Relaxed structures: Al5As3Se3

In Al5As3Se3, a fraction x of the Al atoms was replaced by Sc. Every composition used one cell of 11 atoms with 5 of these sites, and the atoms and the lattice relaxed.

Al5As3Se3 (Pmm2), relaxed in WC (GPAW):
{"group": "Pmm2", "cell": {"a": 3.944, "b": 11.81, "c": 5.639}, "sites": [["Al", "1a", 0, 0, 0.9995], ["Al", "2g", 0, 0.3434, 0.0119], ["Al", "2h", 0.5, 0.1707, 0.5034], ["As", "1c", 0.5, 0, 0.256], ["As", "2g", 0, 0.1733, 0.7589], ["Se", "1b", 0, 0.5, 0.7601], ["Se", "2h", 0.5, 0.3452, 0.2765]]}

Al5As3Se3 (Pmm2), relaxed in LAK (VASP):
{"group": "Pmm2", "cell": {"a": 3.99, "b": 11.944, "c": 5.711}, "sites": [["Al", "1a", 0, 0, 0.0014], ["Al", "2g", 0, 0.3418, 0.0115], ["Al", "2h", 0.5, 0.1693, 0.5049], ["As", "1c", 0.5, 0, 0.256], ["As", "2g", 0, 0.1723, 0.7579], ["Se", "1b", 0, 0.5, 0.7724], ["Se", "2h", 0.5, 0.3389, 0.2692]]}

Al5As3Se3 (Pmm2), relaxed in rMS-RPBEl (VASP):
{"group": "Pmm2", "cell": {"a": 3.989, "b": 11.976, "c": 5.742}, "sites": [["Al", "1a", 0, 0, 0.9999], ["Al", "2g", 0, 0.3402, 0.012], ["Al", "2h", 0.5, 0.1679, 0.504], ["As", "1c", 0.5, 0, 0.2543], ["As", "2g", 0, 0.1717, 0.757], ["Se", "1b", 0, 0.5, 0.7779], ["Se", "2h", 0.5, 0.3373, 0.2695]]}

ScAl4As3Se3 (Pmm2), relaxed in PBEsol (VASP):
{"group": "Pmm2", "cell": {"a": 3.956, "b": 12.097, "c": 5.756}, "sites": [["Al", "2g", 0, 0.346, 0.0084], ["Al", "2h", 0.5, 0.1764, 0.5046], ["As", "1c", 0.5, 0, 0.2873], ["As", "2g", 0, 0.1832, 0.7533], ["Sc", "1a", 0, 0, 0.9972], ["Se", "1b", 0, 0.5, 0.7664], ["Se", "2h", 0.5, 0.3427, 0.2667]]}

ScAl4As3Se3 (Pmm2), relaxed in rMS-RPBEl (VASP):
{"group": "Pmm2", "cell": {"a": 4.013, "b": 12.26, "c": 5.898}, "sites": [["Al", "2g", 0, 0.3424, 0.0084], ["Al", "2h", 0.5, 0.1743, 0.5057], ["As", "1c", 0.5, 0, 0.2897], ["As", "2g", 0, 0.1827, 0.7489], ["Sc", "1a", 0, 0, 0.9994], ["Se", "1b", 0, 0.5, 0.7857], ["Se", "2h", 0.5, 0.3344, 0.2581]]}

Sc3Al2As3Se3 (Pmm2), relaxed in PBEsol (VASP):
{"group": "Pmm2", "cell": {"a": 4.086, "b": 12.411, "c": 5.921}, "sites": [["Al", "2h", 0.5, 0.1637, 0.504], ["As", "1c", 0.5, 0, 0.2683], ["As", "2g", 0, 0.172, 0.7377], ["Sc", "1a", 0, 0, 0.9942], ["Sc", "2g", 0, 0.3394, 0.0161], ["Se", "1b", 0, 0.5, 0.7716], ["Se", "2h", 0.5, 0.3298, 0.2836]]}

Sc3Al2As3Se3 (Pmm2), relaxed in WC (GPAW):
{"group": "Pmm2", "cell": {"a": 4.084, "b": 12.402, "c": 5.916}, "sites": [["Al", "2h", 0.5, 0.1638, 0.5041], ["As", "1c", 0.5, 0, 0.268], ["As", "2g", 0, 0.1721, 0.7383], ["Sc", "1a", 0, 0, 0.9942], ["Sc", "2g", 0, 0.3396, 0.0161], ["Se", "1b", 0, 0.5, 0.7713], ["Se", "2h", 0.5, 0.3302, 0.2833]]}

Sc3Al2As3Se3 (Pmm2), relaxed in LAK (VASP):
{"group": "Pmm2", "cell": {"a": 4.171, "b": 12.71, "c": 5.975}, "sites": [["Al", "2h", 0.5, 0.1623, 0.5061], ["As", "1c", 0.5, 0, 0.2734], ["As", "2g", 0, 0.1707, 0.7365], ["Sc", "1a", 0, 0, 0.9989], ["Sc", "2g", 0, 0.3387, 0.014], ["Se", "1b", 0, 0.5, 0.7758], ["Se", "2h", 0.5, 0.3225, 0.2779]]}

Sc3Al2As3Se3 (Pmm2), relaxed in rMS-RPBEl (VASP):
{"group": "Pmm2", "cell": {"a": 4.16, "b": 12.907, "c": 6.03}, "sites": [["Al", "2h", 0.5, 0.1581, 0.5035], ["As", "1c", 0.5, 0, 0.2695], ["As", "2g", 0, 0.1683, 0.7334], ["Sc", "1a", 0, 0, 0.9935], ["Sc", "2g", 0, 0.3332, 0.0126], ["Se", "1b", 0, 0.5, 0.8025], ["Se", "2h", 0.5, 0.3159, 0.2763]]}

Sc4AlAs3Se3 (Pmm2), relaxed in PBEsol (VASP):
{"group": "Pmm2", "cell": {"a": 4.126, "b": 12.324, "c": 5.999}, "sites": [["Al", "1a", 0, 0, 0.0057], ["As", "1c", 0.5, 0, 0.2385], ["As", "2g", 0, 0.1636, 0.7672], ["Sc", "2g", 0, 0.3417, 0.0125], ["Sc", "2h", 0.5, 0.1708, 0.5027], ["Se", "1b", 0, 0.5, 0.7595], ["Se", "2h", 0.5, 0.3469, 0.2742]]}

Sc4AlAs3Se3 (Pmm2), relaxed in rMS-RPBEl (VASP):
{"group": "Pmm2", "cell": {"a": 4.232, "b": 12.693, "c": 6.137}, "sites": [["Al", "1a", 0, 0, 0.0027], ["As", "1c", 0.5, 0, 0.2304], ["As", "2g", 0, 0.1606, 0.767], ["Sc", "2g", 0, 0.3377, 0.012], ["Sc", "2h", 0.5, 0.1648, 0.5049], ["Se", "1b", 0, 0.5, 0.7804], ["Se", "2h", 0.5, 0.3354, 0.2679]]}

Sc5As3Se3 (Pmm2), relaxed in PBEsol (VASP):
{"group": "Pmm2", "cell": {"a": 4.233, "b": 12.577, "c": 5.949}, "sites": [["As", "1c", 0.5, 0, 0.2614], ["As", "2g", 0, 0.1733, 0.7594], ["Sc", "1a", 0, 0, 0.0021], ["Sc", "2g", 0, 0.3446, 0.0149], ["Sc", "2h", 0.5, 0.1737, 0.5034], ["Se", "1b", 0, 0.5, 0.761], ["Se", "2h", 0.5, 0.3454, 0.2684]]}

Sc5As3Se3 (Pmm2), relaxed in rMS-RPBEl (VASP):
{"group": "Pmm2", "cell": {"a": 4.338, "b": 12.861, "c": 6.181}, "sites": [["As", "1c", 0.5, 0, 0.2603], ["As", "2g", 0, 0.1701, 0.7576], ["Sc", "1a", 0, 0, 0.0065], ["Sc", "2g", 0, 0.3399, 0.0121], ["Sc", "2h", 0.5, 0.1701, 0.5078], ["Se", "1b", 0, 0.5, 0.7822], ["Se", "2h", 0.5, 0.3336, 0.2565]]}
